Relaxed structures from a DFT study of S on N's site in free-standing monolayer h-BN

They can include metastable forms and reference structures, such as a clean host or a free molecule. Learned potentials proposed many of the starting structures, and made any amorphous part.

A slab (B81N80S, charge +2, net moment 1 μB), relaxed in r2SCAN+rVV10:
162
Lattice="22.4948 0 0 -11.2474 19.4811 0 0 0 16" pbc="T T F"
S 0 1.44 7.057
B 1.42 2.262 7.946
B 21.075 2.262 7.947
B 11.247 19.284 7.952
N 2.543 1.448 8.207
N 19.952 1.448 8.209
N -1.276 3.642 8.203
N 1.276 3.642 8.203
N -9.98 18.719 8.212
N 9.981 18.719 8.213
B 0 4.357 8.259
B -8.723 19.466 8.268
B 8.723 19.467 8.269
B 2.529 4.358 8.449
B 3.789 2.175 8.454
B 18.707 2.175 8.457
N 3.76 3.614 8.518
N 18.735 3.614 8.521
B 19.967 4.358 8.451
N 0 5.773 8.455
N 11.248 16.582 8.53
B 9.988 17.277 8.462
B 12.508 17.277 8.462
N -7.497 18.759 8.468
N 7.498 18.759 8.471
B 5.008 -0.001 8.572
B 17.487 0 8.577
N 5.011 1.444 8.583
N 17.484 1.444 8.588
N -2.506 5.782 8.576
N 2.507 5.782 8.574
B -1.254 6.502 8.561
B 1.254 6.502 8.56
N -8.743 16.584 8.59
N 8.743 16.584 8.591
B -7.493 17.309 8.575
B 7.494 17.309 8.578
B 7.5 0.001 8.746
B 6.261 2.167 8.698
B 16.234 2.167 8.703
N 6.253 3.609 8.731
N 16.243 3.609 8.737
B 5.011 4.336 8.665
B 17.484 4.336 8.67
N 5.003 5.775 8.727
N 17.493 5.775 8.731
B 3.758 6.503 8.689
B 18.737 6.503 8.692
N -1.25 7.936 8.662
N 1.25 7.936 8.66
N 3.751 7.939 8.75
B -2.501 8.659 8.734
B 0 8.661 8.689
B 2.502 8.659 8.732
N 9.998 14.426 8.742
N 12.498 14.426 8.742
B -6.248 15.15 8.748
B 6.249 15.15 8.75
B 8.745 15.14 8.706
B 11.248 15.138 8.678
B 13.751 15.14 8.705
N -6.249 16.595 8.677
N 6.25 16.595 8.68
B -4.996 17.315 8.704
B 4.997 17.315 8.709
N -4.999 18.76 8.675
N 5 18.76 8.681
B 9.999 -0.001 8.832
B 12.496 -0.001 8.835
B 14.995 0.001 8.752
N 7.501 1.444 8.762
N 14.994 1.444 8.768
B 8.751 2.165 8.827
B 13.745 2.165 8.831
B 7.502 4.332 8.818
B 14.993 4.332 8.823
B 6.253 6.496 8.814
B 16.242 6.496 8.819
N -3.751 7.939 8.754
N 6.249 7.938 8.848
B -5 8.66 8.821
B 5.001 8.66 8.816
N -4.998 10.102 8.844
N -2.499 10.101 8.784
N 0 10.1 8.753
N 2.5 10.101 8.781
N 4.999 10.102 8.84
B -3.749 10.824 8.822
B -1.249 10.822 8.784
B 1.249 10.822 8.783
B 3.749 10.824 8.819
N -6.248 12.266 8.849
N -3.749 12.266 8.83
N -1.249 12.265 8.814
N 1.25 12.265 8.813
N 3.749 12.266 8.829
N 6.248 12.266 8.848
B -7.497 12.985 8.829
B -4.997 12.987 8.827
B -2.5 12.987 8.823
B 0 12.989 8.82
B 2.501 12.987 8.822
B 4.998 12.987 8.827
B 7.498 12.985 8.829
B 9.999 12.983 8.826
B 12.497 12.983 8.827
N -7.497 14.428 8.766
N -4.999 14.431 8.794
N -2.5 14.431 8.819
N 0 14.43 8.83
N 2.5 14.431 8.821
N 5 14.431 8.796
N 7.498 14.428 8.767
B -3.749 15.153 8.794
B -1.248 15.151 8.825
B 1.249 15.151 8.826
B 3.75 15.153 8.796
N -3.75 16.596 8.767
N -1.25 16.595 8.823
N 1.251 16.595 8.825
N 3.751 16.596 8.771
B -2.5 17.316 8.796
B 0 17.318 8.831
B 2.501 17.316 8.8
N -2.5 18.76 8.796
N 0 18.76 8.84
N 2.501 18.76 8.801
N 9.998 1.443 8.852
N 12.497 1.443 8.854
B 11.248 2.166 8.874
N 8.749 3.608 8.855
N 11.248 3.607 8.901
N 13.746 3.608 8.86
B 10 4.329 8.898
B 12.496 4.329 8.9
N 7.499 5.773 8.852
N 9.998 5.772 8.921
N 12.497 5.772 8.923
N 14.996 5.773 8.857
B 8.748 6.494 8.903
B 11.248 6.495 8.935
B 13.747 6.494 8.906
N 8.748 7.937 8.92
N 11.248 7.937 8.943
N 13.747 7.937 8.922
N 16.246 7.938 8.853
B 7.499 8.66 8.893
B 9.999 8.658 8.934
B 12.496 8.658 8.935
B 14.996 8.66 8.897
N 7.498 10.101 8.895
N 9.998 10.101 8.923
N 12.498 10.101 8.924
N 14.997 10.102 8.899
B -6.249 10.822 8.869
B 6.25 10.822 8.866
B 8.747 10.822 8.898
B 11.248 10.823 8.908
B 13.749 10.822 8.9
N 8.748 12.265 8.859
N 11.248 12.265 8.862
N 13.748 12.265 8.86

A slab (B81N80S, charge +1), relaxed in r2SCAN+rVV10:
162
Lattice="22.4948 0 0 -11.2474 19.4811 0 0 0 16" pbc="T T F"
S 0.004 1.434 7.085
B 1.423 2.26 7.975
B 21.075 2.26 7.966
B 11.249 19.281 7.986
N 2.543 1.446 8.243
N 19.953 1.447 8.228
N -1.275 3.64 8.215
N 1.276 3.64 8.221
N 9.982 18.719 8.243
B 0.001 4.357 8.27
N -9.98 18.719 8.252
B -8.722 19.466 8.31
B 8.724 19.466 8.294
B 3.79 2.175 8.491
B 18.706 2.175 8.473
N 3.76 3.613 8.547
N 18.736 3.613 8.533
B 2.529 4.358 8.468
B 19.966 4.358 8.459
N 0 5.772 8.457
B 9.987 17.276 8.495
B 12.508 17.276 8.504
N -7.499 18.76 8.516
N 7.499 18.759 8.493
B 5.009 0 8.62
B 17.486 -0.001 8.596
N 5.009 1.444 8.629
N 17.486 1.444 8.606
N -2.506 5.781 8.576
N 2.506 5.781 8.581
B -1.254 6.503 8.556
B 1.255 6.503 8.558
N -1.25 7.935 8.646
N 1.25 7.936 8.645
N -8.744 16.585 8.634
N 8.744 16.585 8.616
N 11.248 16.583 8.568
B -7.493 17.308 8.621
B 7.493 17.308 8.598
B 6.262 2.169 8.736
B 16.233 2.169 8.716
N 16.244 3.609 8.744
B 5.013 4.337 8.688
B 17.482 4.337 8.676
N 5.002 5.775 8.733
N 17.493 5.774 8.728
B 3.76 6.504 8.688
B 18.736 6.504 8.685
N -3.751 7.939 8.736
N 3.752 7.939 8.733
B -2.502 8.661 8.712
B 0 8.662 8.667
B 2.502 8.662 8.709
N 0 10.1 8.721
N 2.5 10.1 8.747
B 1.25 10.824 8.747
B 6.248 15.148 8.747
B 8.745 15.138 8.721
B 11.248 15.136 8.707
B 13.75 15.139 8.737
N -6.251 16.596 8.717
N 6.251 16.596 8.691
B -4.996 17.315 8.741
B 4.996 17.315 8.715
N -5.001 18.761 8.721
N 5.001 18.761 8.695
B 7.501 0.001 8.783
B 9.999 0.001 8.846
B 12.497 0.001 8.838
B 14.993 0.001 8.762
N 7.5 1.444 8.798
N 14.995 1.444 8.779
B 8.752 2.167 8.848
B 13.743 2.166 8.836
N 6.252 3.61 8.759
B 7.504 4.333 8.83
B 14.991 4.332 8.821
N 7.499 5.773 8.848
N 14.996 5.773 8.844
B 6.255 6.498 8.807
B 16.241 6.497 8.805
N 6.25 7.938 8.825
N 16.246 7.937 8.83
B -5.003 8.661 8.796
B 5.003 8.662 8.79
N -4.999 10.102 8.815
N -2.499 10.1 8.753
N 5 10.102 8.803
B -6.249 10.822 8.844
B -3.75 10.823 8.793
B -1.25 10.824 8.75
B 3.75 10.824 8.781
B 6.25 10.822 8.829
N -6.248 12.265 8.836
N -3.749 12.266 8.805
N -1.25 12.265 8.779
N 1.25 12.265 8.776
N 3.75 12.266 8.791
N 6.249 12.265 8.817
N 8.748 12.265 8.842
B -7.497 12.982 8.831
B -4.999 12.986 8.816
B -2.499 12.987 8.797
B 0 12.988 8.785
B 2.5 12.988 8.787
B 4.999 12.986 8.797
B 7.498 12.982 8.812
B 9.998 12.98 8.824
B 12.497 12.98 8.832
N -7.498 14.428 8.788
N -5 14.431 8.801
N -2.5 14.431 8.805
N 0 14.431 8.803
N 2.5 14.431 8.794
N 5 14.431 8.779
N 7.498 14.428 8.766
N 9.997 14.427 8.758
N 12.497 14.427 8.767
B -6.247 15.149 8.772
B -3.749 15.151 8.799
B -1.249 15.152 8.809
B 1.25 15.152 8.803
B 3.749 15.151 8.78
N -3.751 16.596 8.788
N -1.25 16.596 8.82
N 1.251 16.596 8.813
N 3.751 16.596 8.767
B -2.499 17.317 8.81
B 0 17.317 8.827
B 2.499 17.317 8.795
N -2.501 18.761 8.82
N 0 18.76 8.843
N 2.501 18.761 8.804
N 9.998 1.444 8.866
N 12.497 1.444 8.858
B 11.248 2.166 8.878
N 8.749 3.608 8.867
N 11.248 3.608 8.897
N 13.747 3.608 8.858
B 9.999 4.331 8.894
B 12.496 4.331 8.891
N 9.998 5.773 8.905
N 12.497 5.773 8.904
B 8.751 6.495 8.885
B 11.248 6.495 8.913
B 13.745 6.495 8.885
N 8.748 7.937 8.89
N 11.248 7.937 8.915
N 13.747 7.937 8.894
B 7.501 8.659 8.861
B 9.999 8.658 8.904
B 12.497 8.658 8.907
B 14.995 8.659 8.869
N 7.499 10.101 8.858
N 9.998 10.101 8.893
N 12.497 10.101 8.898
N 14.997 10.101 8.87
B 8.749 10.82 8.868
B 11.248 10.82 8.887
B 13.747 10.82 8.879
N 11.247 12.264 8.855
N 13.747 12.265 8.855

A slab (B81N80S, net moment 1 μB), relaxed in r2SCAN+rVV10:
162
Lattice="22.4948 0 0 -11.2474 19.4811 0 0 0 16" pbc="T T F"
S 0.001 1.447 7.141
B 1.31 2.2 8.302
B 21.186 2.2 8.301
B 11.248 19.41 8.29
N 2.511 1.437 8.51
N 19.985 1.437 8.507
N -1.25 3.622 8.51
N 1.251 3.622 8.512
B 0 4.344 8.549
N -9.986 18.752 8.5
N 9.987 18.752 8.498
B -8.735 19.474 8.542
B 8.736 19.474 8.538
N 17.496 1.441 8.748
B 3.753 2.163 8.676
B 18.742 2.163 8.67
N 3.747 3.607 8.72
N 18.748 3.607 8.713
B -2.499 4.334 8.673
B 2.5 4.334 8.677
N 0 5.779 8.685
B -1.249 6.498 8.746
B 1.249 6.498 8.749
N -8.746 16.595 8.743
N 8.746 16.595 8.74
N 11.248 16.597 8.7
B -9.993 17.313 8.661
B -7.495 17.315 8.734
B 7.495 17.315 8.729
B 9.994 17.313 8.659
N -7.493 18.756 8.676
N 7.493 18.756 8.669
B -6.246 19.479 8.741
B 6.246 19.479 8.733
B 7.499 -0.001 8.815
B 9.998 0 8.828
B 12.497 0 8.825
B 14.996 -0.001 8.807
N 4.999 1.441 8.757
N 7.498 1.443 8.828
N 9.998 1.443 8.84
N 12.498 1.443 8.836
N 14.997 1.443 8.819
B 6.248 2.164 8.808
B 8.748 2.164 8.842
B 11.248 2.164 8.843
B 13.748 2.164 8.835
B 16.247 2.164 8.799
N 6.247 3.607 8.825
N 13.748 3.607 8.845
N 16.249 3.607 8.815
B 4.997 4.328 8.796
B 7.497 4.328 8.848
B 14.998 4.328 8.838
B 17.499 4.328 8.787
N -2.497 5.773 8.757
N 2.498 5.773 8.762
N 4.997 5.771 8.827
N 14.998 5.771 8.846
N 17.498 5.771 8.817
B -3.748 6.494 8.805
B 3.748 6.494 8.812
B 6.247 6.493 8.849
B 16.248 6.493 8.839
N -3.748 7.937 8.826
N -1.249 7.939 8.796
N 1.25 7.939 8.799
N 3.749 7.937 8.833
N 16.247 7.936 8.845
B -4.998 8.658 8.837
B -2.499 8.659 8.817
B 0 8.66 8.803
B 2.5 8.659 8.822
B 4.999 8.658 8.846
B 14.997 8.658 8.849
N -4.999 10.101 8.836
N -2.499 10.102 8.823
N 0 10.103 8.814
N 2.5 10.102 8.827
N 4.999 10.101 8.843
N 12.497 10.101 8.849
N 14.997 10.101 8.845
B -6.248 10.823 8.838
B -3.749 10.823 8.827
B -1.25 10.824 8.816
B 1.25 10.824 8.818
B 3.749 10.823 8.832
B 6.249 10.823 8.844
B 8.748 10.823 8.848
B 11.248 10.823 8.847
B 13.747 10.823 8.845
N -6.248 12.266 8.832
N -3.749 12.266 8.821
N -1.25 12.266 8.813
N 1.25 12.266 8.814
N 3.749 12.266 8.824
N 6.249 12.266 8.834
N 8.748 12.266 8.839
N 11.248 12.267 8.838
N 13.747 12.266 8.837
B -7.498 12.988 8.829
B -4.999 12.987 8.823
B -2.499 12.987 8.814
B 0 12.988 8.811
B 2.5 12.987 8.815
B 4.999 12.987 8.824
B 7.499 12.988 8.83
B 9.998 12.989 8.829
B 12.497 12.989 8.829
N -7.498 14.431 8.814
N -4.998 14.43 8.815
N -2.499 14.43 8.81
N 0 14.431 8.808
N 2.499 14.43 8.81
N 4.999 14.43 8.814
N 7.498 14.431 8.813
N 9.998 14.432 8.803
N 12.497 14.432 8.804
B -8.747 15.152 8.791
B -6.248 15.151 8.806
B -3.748 15.152 8.81
B -1.249 15.152 8.809
B 1.25 15.152 8.808
B 3.749 15.152 8.808
B 6.248 15.151 8.803
B 8.748 15.152 8.79
B 11.248 15.154 8.774
N -6.247 16.594 8.784
N -3.748 16.594 8.806
N -1.249 16.595 8.811
N 1.25 16.595 8.809
N 3.748 16.594 8.802
N 6.247 16.594 8.779
B -4.997 17.316 8.793
B -2.499 17.316 8.812
B 0 17.317 8.813
B 2.499 17.316 8.808
B 4.998 17.316 8.787
N -4.997 18.758 8.79
N -2.499 18.759 8.821
N 0 18.76 8.822
N 2.499 18.759 8.815
N 4.998 18.758 8.782
N 8.747 3.607 8.852
N 11.248 3.607 8.852
B 9.997 4.329 8.856
B 12.498 4.329 8.852
N 7.497 5.771 8.856
N 9.998 5.772 8.859
N 12.498 5.772 8.855
B 8.748 6.493 8.859
B 11.248 6.493 8.857
B 13.748 6.493 8.852
N 6.248 7.936 8.855
N 8.748 7.936 8.859
N 11.248 7.937 8.856
N 13.747 7.936 8.852
B 7.498 8.658 8.856
B 9.998 8.658 8.856
B 12.497 8.658 8.853
N 7.498 10.101 8.851
N 9.998 10.101 8.851

A slab (B81N80S, charge +1), relaxed in HSE06:
162
Lattice="22.4557 0 0 -11.2278 19.4472 0 0 0 16" pbc="T T F"
S -0.004 1.445 7.08
B 1.418 2.262 7.961
B 21.035 2.262 7.97
B 11.227 19.25 7.958
N 2.538 1.446 8.211
N 19.917 1.446 8.226
N -1.274 3.637 8.23
N 1.273 3.638 8.222
N -9.963 18.687 8.209
N 9.963 18.687 8.216
B 0 4.351 8.287
B -8.708 19.433 8.265
B 8.708 19.433 8.279
B 3.783 2.172 8.457
B 18.673 2.172 8.475
N 3.753 3.607 8.53
N 18.703 3.607 8.547
B 2.525 4.352 8.469
B 19.931 4.352 8.481
N 0 5.762 8.49
N 11.228 16.554 8.527
B 9.969 17.246 8.462
B 12.487 17.245 8.456
N -7.485 18.727 8.458
N 7.485 18.727 8.475
B 5.001 -0.001 8.56
B 17.455 -0.001 8.579
N 5.002 1.442 8.577
N 17.454 1.442 8.597
N -2.502 5.771 8.613
N 2.502 5.771 8.602
B -1.252 6.491 8.598
B 1.252 6.491 8.593
N -8.728 16.555 8.58
N 8.728 16.555 8.592
B -7.479 17.277 8.563
B 7.48 17.277 8.579
B 7.489 0.001 8.717
B 14.967 0.001 8.731
N 7.488 1.441 8.736
B 6.252 2.165 8.685
B 16.204 2.165 8.704
N 6.241 3.603 8.726
N 16.215 3.603 8.744
B 5.004 4.329 8.673
B 17.452 4.329 8.69
N 4.994 5.764 8.74
B 3.753 6.492 8.712
B 18.703 6.492 8.723
N -1.247 7.92 8.697
N 1.248 7.92 8.694
B 0 8.646 8.719
N 9.98 14.401 8.739
N 12.476 14.401 8.733
B -6.236 15.122 8.729
B 6.237 15.122 8.743
B 8.73 15.112 8.704
B 11.228 15.109 8.674
B 13.727 15.111 8.694
N -6.239 16.567 8.659
N -3.744 16.567 8.736
N 3.744 16.567 8.748
N 6.24 16.567 8.676
B -4.987 17.284 8.681
B 4.987 17.284 8.696
N -4.991 18.728 8.654
N 4.992 18.728 8.671
B 9.981 0 8.786
B 12.474 0 8.791
N 9.981 1.441 8.806
N 12.475 1.441 8.812
N 14.968 1.441 8.752
B 8.738 2.162 8.792
B 11.228 2.162 8.829
B 13.718 2.162 8.804
N 8.734 3.602 8.825
N 13.722 3.602 8.836
B 7.492 4.325 8.802
B 14.965 4.325 8.816
N 7.487 5.762 8.84
N 17.463 5.764 8.755
B 6.244 6.486 8.816
B 16.212 6.486 8.827
N -3.744 7.924 8.78
N 3.745 7.924 8.773
B -4.994 8.646 8.832
B -2.497 8.645 8.761
B 2.498 8.645 8.757
B 4.994 8.646 8.827
N -4.99 10.084 8.845
N -2.495 10.082 8.797
N 0 10.081 8.771
N 2.495 10.082 8.797
N 4.991 10.084 8.846
B -3.743 10.804 8.822
B -1.248 10.804 8.79
B 1.248 10.804 8.791
B 3.744 10.804 8.824
N -6.238 12.244 8.833
N -3.743 12.244 8.816
N -1.248 12.243 8.802
N 1.248 12.243 8.803
N 3.743 12.244 8.822
N 6.238 12.244 8.842
N 11.228 12.243 8.849
N 13.723 12.243 8.844
B -7.484 12.96 8.813
B -4.99 12.964 8.809
B -2.495 12.964 8.803
B 0 12.965 8.8
B 2.495 12.964 8.808
B 4.991 12.964 8.819
B 7.485 12.96 8.823
B 9.98 12.958 8.818
B 12.476 12.958 8.814
N -7.484 14.402 8.751
N -4.991 14.406 8.772
N -2.496 14.405 8.788
N 0 14.405 8.795
N 2.496 14.405 8.795
N 4.992 14.406 8.784
N 7.485 14.402 8.764
B -3.742 15.125 8.765
B -1.247 15.125 8.787
B 1.248 15.125 8.791
B 3.742 15.124 8.776
N -1.248 16.566 8.778
N 1.248 16.566 8.782
B -2.494 17.286 8.756
B 0 17.286 8.784
B 2.494 17.286 8.765
N -2.496 18.727 8.756
N 0 18.727 8.79
N 2.496 18.727 8.766
N 11.228 3.601 8.859
B 9.982 4.323 8.862
B 12.474 4.323 8.867
N 9.981 5.762 8.891
N 12.475 5.762 8.895
N 14.969 5.762 8.852
B 8.735 6.483 8.882
B 11.228 6.483 8.907
B 13.721 6.484 8.889
N 6.239 7.923 8.851
N 8.733 7.923 8.902
N 11.228 7.923 8.92
N 13.723 7.923 8.906
N 16.217 7.923 8.858
B 7.488 8.643 8.884
B 9.981 8.643 8.914
B 12.475 8.643 8.915
B 14.968 8.644 8.887
N 7.486 10.083 8.886
N 9.981 10.083 8.906
N 12.476 10.083 8.905
N 14.97 10.083 8.884
B -6.239 10.803 8.858
B 6.239 10.803 8.862
B 8.734 10.802 8.885
B 11.228 10.801 8.891
B 13.723 10.802 8.882
N 8.733 12.243 8.851

A slab (B81N80S, net moment 1 μB), relaxed in HSE06:
162
Lattice="22.4557 0 0 -11.2278 19.4472 0 0 0 16" pbc="T T F"
S -0.001 1.438 7.137
B 1.309 2.196 8.279
B 21.148 2.196 8.283
B 11.228 19.378 8.289
N 2.508 1.435 8.491
N 19.949 1.435 8.495
N -1.248 3.615 8.49
N 1.249 3.615 8.488
B 0 4.336 8.528
N -9.969 18.72 8.497
N 9.969 18.72 8.499
B -8.72 19.44 8.533
B 8.721 19.44 8.536
N 17.466 1.439 8.747
B 3.747 2.159 8.661
B 18.709 2.159 8.661
N 3.741 3.6 8.706
N 18.715 3.6 8.703
B -2.495 4.326 8.659
B 2.496 4.327 8.66
N -2.493 5.763 8.745
N 0 5.769 8.668
N 2.494 5.763 8.749
B -1.247 6.486 8.736
B 1.247 6.486 8.738
N -8.731 16.567 8.747
N 8.731 16.567 8.748
N 11.228 16.569 8.706
B -9.976 17.284 8.663
B -7.482 17.286 8.737
B 7.482 17.285 8.737
B 9.976 17.284 8.664
N -7.479 18.724 8.671
N 7.48 18.724 8.672
B -6.235 19.445 8.739
B 6.235 19.445 8.736
B 7.486 0 8.825
B 9.98 0 8.843
B 12.475 0 8.839
B 14.97 0 8.817
N 4.99 1.439 8.75
N 7.485 1.44 8.836
N 12.476 1.441 8.849
N 14.971 1.44 8.827
B 6.237 2.16 8.809
B 13.724 2.161 8.845
B 16.219 2.16 8.802
N 6.236 3.6 8.826
N 16.22 3.6 8.816
B 4.988 4.32 8.791
B 14.972 4.321 8.842
B 17.468 4.32 8.784
N 4.988 5.761 8.826
N 14.972 5.761 8.848
N 17.468 5.761 8.815
B -3.741 6.482 8.801
B 3.742 6.482 8.809
B 16.219 6.481 8.839
N -3.742 7.922 8.828
N -1.247 7.925 8.795
N 1.247 7.925 8.797
N 3.742 7.922 8.837
N 11.228 7.923 8.85
N 13.723 7.923 8.848
N 16.219 7.922 8.846
B -4.99 8.643 8.841
B -2.495 8.644 8.821
B 0 8.645 8.806
B 2.495 8.644 8.826
B 12.476 8.643 8.847
B 14.971 8.643 8.847
N -4.99 10.083 8.844
N -2.495 10.084 8.834
N 0 10.085 8.826
N 2.495 10.084 8.838
N 9.98 10.084 8.849
N 12.475 10.084 8.843
N 14.97 10.084 8.845
B -6.238 10.804 8.844
B -3.743 10.804 8.839
B -1.248 10.804 8.829
B 1.248 10.804 8.831
B 3.743 10.804 8.844
B 11.228 10.805 8.845
B 13.723 10.804 8.843
N -6.238 12.245 8.841
N -3.743 12.244 8.836
N -1.247 12.245 8.828
N 1.248 12.245 8.828
N 3.743 12.244 8.838
N 6.238 12.245 8.846
N 8.733 12.246 8.846
N 11.228 12.246 8.84
N 13.723 12.245 8.84
B -7.485 12.965 8.836
B -4.99 12.965 8.836
B -2.495 12.965 8.829
B 0 12.965 8.824
B 2.495 12.965 8.829
B 4.99 12.965 8.838
B 7.485 12.965 8.841
B 9.981 12.967 8.836
B 12.475 12.967 8.833
N -7.485 14.406 8.823
N -4.99 14.405 8.83
N -2.495 14.405 8.825
N 0 14.405 8.819
N 2.495 14.405 8.822
N 4.99 14.405 8.828
N 7.485 14.406 8.825
N 9.981 14.408 8.813
N 12.475 14.408 8.811
B -8.732 15.127 8.798
B -6.237 15.125 8.817
B -3.742 15.125 8.826
B -1.247 15.125 8.822
B 1.247 15.125 8.819
B 3.742 15.125 8.821
B 6.237 15.125 8.816
B 8.732 15.127 8.8
B 11.228 15.129 8.782
N -6.236 16.565 8.793
N -3.742 16.566 8.822
N -1.247 16.566 8.825
N 1.247 16.566 8.821
N 3.742 16.566 8.815
N 6.236 16.565 8.79
B -4.989 17.286 8.803
B -2.494 17.286 8.828
B 0 17.286 8.827
B 2.495 17.286 8.821
B 4.989 17.286 8.798
N -4.989 18.726 8.796
N -2.495 18.727 8.836
N 0 18.727 8.837
N 2.495 18.727 8.828
N 4.989 18.726 8.79
N 9.98 1.441 8.854
B 8.732 2.161 8.852
B 11.228 2.161 8.856
N 8.732 3.601 8.861
N 11.228 3.601 8.861
N 13.724 3.601 8.853
B 7.484 4.321 8.852
B 9.98 4.321 8.863
B 12.476 4.321 8.858
N 7.484 5.761 8.86
N 9.98 5.762 8.861
N 12.476 5.762 8.855
B 6.236 6.481 8.852
B 8.732 6.482 8.862
B 11.228 6.482 8.856
B 13.724 6.482 8.851
N 6.237 7.922 8.86
N 8.733 7.923 8.859
B 4.99 8.643 8.852
B 7.485 8.643 8.86
B 9.98 8.643 8.853
N 4.99 10.083 8.854
N 7.485 10.084 8.857
B 6.238 10.804 8.853
B 8.733 10.805 8.852

A slab (B81N80S, charge -1), relaxed in r2SCAN+rVV10:
162
Lattice="22.4948 0 0 -11.2474 19.4811 0 0 0 16" pbc="T T F"
S -0.002 1.443 7.069
B 0 0.133 8.577
B -1.139 2.099 8.569
B 1.138 2.098 8.568
B 2.494 0.003 8.746
B 20.002 0.003 8.745
N 2.465 1.431 8.72
N 20.031 1.431 8.724
N -1.221 3.582 8.723
N 1.222 3.582 8.718
B 0 4.322 8.74
N -10.005 18.798 8.726
N 10.006 18.798 8.724
B 4.989 -0.001 8.84
B 17.506 -0.001 8.838
N 4.98 1.44 8.832
N 17.516 1.44 8.836
B 3.703 2.15 8.783
B 18.792 2.15 8.789
N 3.733 3.598 8.789
N 6.238 3.603 8.846
N 18.763 3.598 8.799
B -2.464 4.295 8.788
B 2.464 4.295 8.778
B 4.976 4.316 8.824
B 17.519 4.316 8.838
N -2.487 5.757 8.834
N 0 5.775 8.802
N 2.487 5.757 8.819
N 4.99 5.765 8.837
B -1.244 6.485 8.835
B 1.245 6.485 8.826
B 3.733 6.478 8.837
N 10 14.443 8.841
B 8.754 15.174 8.841
B 11.248 15.179 8.829
N -8.755 16.614 8.836
N 8.755 16.614 8.824
N 11.248 16.615 8.795
B -7.503 17.325 8.842
B 7.503 17.325 8.83
B -10.009 17.365 8.788
B 10.009 17.365 8.783
N -7.495 18.758 8.812
N 7.496 18.758 8.807
B 7.492 -0.001 8.89
B 9.996 0 8.913
B 12.5 0 8.912
B 15.003 -0.001 8.888
N 7.49 1.442 8.879
N 9.995 1.443 8.903
N 12.5 1.443 8.904
N 15.006 1.442 8.882
B 6.227 2.158 8.853
B 8.739 2.162 8.888
B 11.248 2.163 8.901
B 13.756 2.162 8.892
B 16.269 2.158 8.859
N 8.743 3.606 8.88
N 11.248 3.607 8.894
N 13.752 3.606 8.887
N 16.258 3.603 8.857
B 7.486 4.323 8.863
B 9.994 4.326 8.886
B 12.501 4.326 8.89
B 15.01 4.323 8.874
N 7.493 5.769 8.861
N 9.996 5.771 8.881
N 12.499 5.771 8.887
N 15.003 5.769 8.878
N 17.506 5.765 8.857
B -3.733 6.477 8.858
B 6.237 6.486 8.852
B 8.743 6.49 8.871
B 11.248 6.492 8.884
B 13.753 6.49 8.885
B 16.258 6.486 8.875
N -3.743 7.929 8.882
N -1.249 7.936 8.869
N 1.249 7.936 8.858
N 3.744 7.93 8.855
N 6.245 7.933 8.858
N 8.746 7.936 8.87
N 11.248 7.937 8.882
N 13.749 7.936 8.889
N 16.251 7.933 8.888
B -4.992 8.652 8.893
B -2.495 8.653 8.887
B 0 8.654 8.875
B 2.496 8.653 8.866
B 4.992 8.652 8.861
B 7.494 8.656 8.865
B 9.996 8.659 8.875
B 12.499 8.659 8.885
B 15.001 8.656 8.892
N -4.997 10.099 8.907
N -2.499 10.1 8.908
N 0 10.101 8.897
N 2.499 10.1 8.883
N 4.998 10.099 8.87
N 7.498 10.102 8.865
N 9.998 10.104 8.871
N 12.498 10.104 8.884
N 14.998 10.102 8.897
B -6.247 10.824 8.904
B -3.748 10.821 8.913
B -1.249 10.821 8.911
B 1.25 10.821 8.898
B 3.748 10.821 8.881
B 6.247 10.824 8.868
B 8.748 10.828 8.866
B 11.248 10.83 8.874
B 13.748 10.828 8.889
N -6.25 12.268 8.907
N -3.749 12.266 8.922
N -1.25 12.266 8.924
N 1.25 12.266 8.912
N 3.75 12.266 8.891
N 6.25 12.268 8.871
N 8.75 12.272 8.861
N 11.248 12.273 8.865
N 13.746 12.272 8.885
B -7.5 12.997 8.892
B -5 12.989 8.915
B -2.5 12.987 8.927
B 0 12.987 8.923
B 2.5 12.987 8.906
B 5 12.989 8.882
B 7.501 12.997 8.863
B 9.999 13.002 8.856
B 12.496 13.002 8.867
N -7.502 14.439 8.884
N -4.999 14.431 8.913
N -2.499 14.43 8.93
N 0 14.43 8.93
N 2.5 14.43 8.912
N 5 14.431 8.885
N 7.502 14.439 8.858
N 12.496 14.443 8.852
B -8.754 15.175 8.858
B -6.251 15.158 8.893
B -3.751 15.153 8.92
B -1.25 15.152 8.931
B 1.251 15.152 8.923
B 3.751 15.153 8.899
B 6.252 15.158 8.868
N -6.249 16.596 8.879
N -3.749 16.595 8.914
N -1.25 16.595 8.93
N 1.25 16.595 8.924
N 3.749 16.595 8.899
N 6.249 16.596 8.861
B -5.003 17.319 8.89
B -2.501 17.317 8.919
B 0 17.317 8.926
B 2.502 17.317 8.911
B 5.003 17.319 8.877
N -5 18.759 8.877
N -2.5 18.76 8.911
N 0 18.76 8.921
N 2.501 18.759 8.908
N 5 18.759 8.871
